Relaxed crystal structures

BaCaZnP2 (Cmc21), relaxed in r2SCAN+rVV10:
{"group": "Cmc2_1", "cell": {"a": 4.206, "b": 16.821, "c": 6.926}, "sites": [["Ba", "4a", 0, 0.202, 0], ["Ca", "4a", 0, 0.0251, 0.2992], ["Zn", "4a", 0, 0.4116, 0.1405], ["P", "4a", 0, 0.1563, 0.554], ["P", "4a", 0, 0.446, 0.5081]]}

Cs2Zn3SnP4 (Cm), relaxed in r2SCAN+rVV10:
{"group": "Cm", "cell": {"a": 18.76, "b": 4.068, "c": 7.034, "beta": 111.79}, "sites": [["Cs", "2a", 0, 0, 0], ["Cs", "2a", 0.4916, 0, 0.5052], ["Zn", "2a", 0.1678, 0, 0.8299], ["Zn", "2a", 0.2874, 0, 0.6165], ["Zn", "2a", 0.6762, 0, 0.3653], ["Sn", "2a", 0.7994, 0, 0.1448], ["P", "2a", 0.1441, 0, 0.4832], ["P", "2a", 0.3458, 0, 0.9998], ["P", "2a", 0.6544, 0, 0.9962], ["P", "2a", 0.8378, 0, 0.5265]]}

Na2Zn3SnP4 (Cm), relaxed in r2SCAN+rVV10:
{"group": "Cm", "cell": {"a": 16.156, "b": 4.002, "c": 6.91, "beta": 115.34}, "sites": [["Na", "2a", 0, 0, 0], ["Na", "2a", 0.4909, 0, 0.4937], ["Zn", "2a", 0.1443, 0, 0.8037], ["Zn", "2a", 0.2947, 0, 0.6174], ["Zn", "2a", 0.6592, 0, 0.3414], ["Sn", "2a", 0.8085, 0, 0.1448], ["P", "2a", 0.1236, 0, 0.4563], ["P", "2a", 0.3661, 0, 0.0107], ["P", "2a", 0.6343, 0, 0.9723], ["P", "2a", 0.8593, 0, 0.5408]]}

Rb2Zn3GeP4 (C222), relaxed in r2SCAN+rVV10:
{"group": "C222", "cell": {"a": 5.621, "b": 14.26, "c": 5.611}, "sites": [["Rb", "4k", 0.25, 0.25, 0.2466], ["Zn", "2a", 0, 0, 0], ["Zn", "2b", 0, 0.5, 0], ["Zn", "2c", 0.5, 0, 0.5], ["Ge", "2d", 0, 0, 0.5], ["P", "8l", 0.2401, 0.1003, 0.7399]]}
